Relaxed surfaces of WSiP3 (P-3m1)

Miller indices refer to the conventional cell with roughly a = 3.4 Å, c = 18.2 Å. A slab's termination, or an adsorbate's site, needn't be the most stable one. Unless it was free, the lattice is the bulk crystal's, which may come from another functional.

A (0001) slab (6 P, 2 Si and 2 W atoms), relaxed in r2SCAN:
10
Lattice="3.433 0 0 -1.7165 2.9731 0 0 0 29.1228" pbc="T T F"
P 1.717 0.991 7.37
Si 0 0 8.392
P 0 0 10.64
W 1.717 0.991 12.072
P 0 0 13.479
P 0 0 15.643
W 0 1.982 17.051
P 0 0 18.483
Si 0 0 20.731
P 0 1.982 21.753
